Relaxed point defects in PtSi64 (R-3m)

Each is one defect in a periodic cell, named by the atoms that it adds and removes. Nearby atoms may have rearranged, and its site needn't be the most stable one. Unless it was free, the lattice is the bulk crystal's, which may come from another functional.

One interstitial Mg atom (MgPtSi64, charge +2), relaxed in HSE06:
66
Lattice="7.7282 4.4619 6.3065 -7.7282 4.4619 6.3065 0 -8.9238 6.3065" pbc="T T T"
Si 0.002 -2.258 2.781
Si 2.041 1.083 2.841
Si -2.123 1.021 2.907
Si -0.016 -0.036 3.569
Si 0.454 -6.384 5.656
Si -1.961 -3.324 5.932
Si 1.965 -3.338 5.933
Si 0.01 0.005 5.929
Si 5.676 3.23 5.923
Si -5.747 3.302 5.9
Si 1.923 3.341 5.947
Si -3.88 0.009 5.984
Si 3.862 -0.034 5.96
Si -1.923 3.349 5.956
Si -0.007 -4.349 6.744
Si -1.932 -1.103 6.708
Si 1.931 -1.125 6.708
Si -0.003 2.222 6.72
Si -3.848 2.235 6.762
Si 3.79 2.159 6.768
Mg -0.108 -6.774 8.128
Si -5.749 -1.088 9.011
Si -3.872 -4.457 9.062
Si 3.876 -4.46 9.064
Si -1.925 -1.1 9.066
Si 1.952 -1.115 9.066
Si 5.792 -1.092 9.071
Si -3.858 2.212 9.115
Si -0.001 2.219 9.078
Si 3.839 2.19 9.118
Si -1.92 5.586 9.059
Si 1.906 5.571 9.061
Si -0.005 -4.386 9.16
Si -3.851 -2.229 9.831
Si -0.016 4.451 9.847
Si -1.985 -5.586 9.909
Si 1.96 -5.566 9.897
Si 0.005 -2.158 9.909
Si 3.875 -2.236 9.851
Si -5.8 1.102 9.88
Si -1.923 1.109 9.889
Si 1.904 1.093 9.896
Si 5.792 1.118 9.886
Si -3.788 4.421 9.921
Si 3.718 4.383 9.967
Si -3.74 -2.194 12.179
Si 3.823 -2.182 12.201
Si -1.913 1.119 12.248
Si -0.014 4.466 12.198
Si 0.03 -2.226 12.263
Si 1.917 1.123 12.253
Pt 7.631 -4.145 12.468
Si 1.944 -3.352 13.012
Si -5.573 -3.325 13.041
Si -1.884 -3.345 13.011
Si -3.844 0.002 13.019
Si 3.849 0.017 13.019
Si -1.924 3.345 13.025
Si 1.918 3.363 12.989
Si -0.015 6.662 13.046
Si 5.459 -3.511 13.143
Si -0.003 -0.005 13.053
Si 0.009 -0.014 15.417
Si 0.041 2.276 16.014
Si -1.952 -1.127 16.176
Si 1.95 -1.139 16.162

One interstitial Mg atom (MgPtSi64, charge +1, atomic moments summing to 0.2 μB), relaxed in HSE06:
66
Lattice="7.7282 4.4619 6.3065 -7.7282 4.4619 6.3065 0 -8.9238 6.3065" pbc="T T T"
Si -0.003 -2.248 2.773
Si -2.116 1.025 2.899
Si 2.028 1.082 2.86
Si -0.025 -0.028 3.572
Si 0.662 -6.292 5.611
Si -1.957 -3.325 5.939
Si 1.956 -3.328 5.934
Si 0.006 0.011 5.935
Si -5.759 3.307 5.901
Si 5.697 3.25 5.915
Si -3.879 0.001 5.981
Si 3.871 -0.029 5.971
Si -1.925 3.348 5.952
Si 1.929 3.346 5.954
Si -1.933 -1.107 6.72
Si 1.93 -1.115 6.717
Si -0.003 2.227 6.726
Si -0.002 -4.335 6.757
Si -3.856 2.231 6.752
Si 3.808 2.17 6.76
Mg -0.115 -6.766 8.052
Si -5.776 -1.108 9.014
Si -3.873 -4.46 9.062
Si 3.867 -4.462 9.066
Si -1.939 -1.111 9.08
Si 1.944 -1.119 9.075
Si 5.79 -1.108 9.08
Si -3.879 2.206 9.109
Si -0.006 2.217 9.086
Si 3.845 2.189 9.112
Si -1.932 5.578 9.065
Si 1.907 5.563 9.065
Si -0.013 -4.382 9.157
Si -3.874 -2.237 9.846
Si -1.982 -5.59 9.904
Si 1.946 -5.566 9.904
Si -0.003 -2.167 9.92
Si 3.867 -2.242 9.862
Si -5.819 1.087 9.88
Si -1.94 1.106 9.888
Si 1.907 1.091 9.893
Si 5.793 1.11 9.888
Si -3.803 4.412 9.932
Si -0.022 4.451 9.854
Si 3.729 4.382 9.963
Si -3.761 -2.202 12.195
Si 3.825 -2.193 12.213
Si 1.916 1.121 12.248
Si -0.017 4.472 12.205
Si 0.031 -2.231 12.267
Si -1.921 1.114 12.251
Pt 7.668 -4.059 12.378
Si 1.946 -3.354 13.021
Si -1.89 -3.347 13.015
Si -3.861 -0.002 13.018
Si -0.005 -0.011 13.044
Si 3.849 0.012 13.018
Si -1.922 3.34 13.036
Si 1.912 3.358 12.99
Si -0.021 6.686 13.036
Si 5.481 -3.508 13.138
Si -5.549 -3.369 13.095
Si 0.003 -0.03 15.397
Si 0.023 2.239 16.026
Si -1.957 -1.131 16.17
Si 1.945 -1.148 16.159

One interstitial Mg atom (MgPtSi64), loosely relaxed in HSE06:
66
Lattice="7.7282 4.4619 6.3065 -7.7282 4.4619 6.3065 0 -8.9238 6.3065" pbc="T T T"
Si 0.049 -2.249 2.74
Si 1.993 1.103 2.747
Si -1.89 1.067 2.907
Si 0.077 -0.031 3.541
Si 0.273 -6.576 5.764
Si 5.831 3.253 5.83
Si -1.881 -3.334 5.873
Si 2.06 -3.266 5.851
Si -3.836 -0.013 5.898
Si 0.057 -0.005 5.895
Si 3.912 -0.01 5.877
Si -5.75 3.346 5.891
Si 1.974 3.343 5.874
Si -1.893 3.362 5.946
Si 0.169 -4.377 6.607
Si 3.901 2.21 6.65
Si -1.899 -1.109 6.673
Si 1.988 -1.084 6.68
Si -3.833 2.214 6.667
Si 0.044 2.23 6.668
Pt -0.798 -8.293 6.999
Si 4.563 4.947 7.122
Mg -1.886 -5.97 7.208
Si -3.856 -4.462 9.038
Si 0.042 -4.463 9.008
Si 3.888 -4.46 9.038
Si -5.744 -1.122 9.019
Si -1.9 -1.116 9.026
Si 1.967 -1.105 9.028
Si 5.831 -1.111 9.039
Si -3.814 2.23 9.027
Si 0.036 2.242 9.03
Si 3.918 2.247 9.015
Si -1.886 5.581 9.036
Si 1.954 5.583 9.04
Si 1.954 -5.589 9.82
Si -3.827 -2.23 9.831
Si 0.018 -2.228 9.804
Si 3.882 -2.221 9.807
Si -5.744 1.098 9.808
Si -1.893 1.111 9.826
Si 1.973 1.131 9.805
Si 5.825 1.112 9.821
Si -3.81 4.45 9.83
Si 0.031 4.466 9.839
Si 3.865 4.459 9.847
Si -1.906 -5.574 9.904
Si 3.637 -2.155 12.14
Si -3.819 -2.236 12.194
Si -0.041 -2.212 12.161
Si -1.898 1.128 12.192
Si 1.887 1.192 12.162
Si 0.032 4.48 12.201
Si 3.788 0.089 12.943
Si -5.716 -3.359 13.003
Si 1.82 -3.352 12.982
Si -1.919 -3.33 12.99
Si -3.82 -0.007 12.982
Si 0.008 -0.001 12.981
Si -1.899 3.349 12.984
Si 1.954 3.385 12.988
Si 0.042 6.701 12.992
Si 0.033 0.016 15.346
Si -1.904 -1.116 16.108
Si 1.94 -1.126 16.142
Si 0.056 2.257 16.079
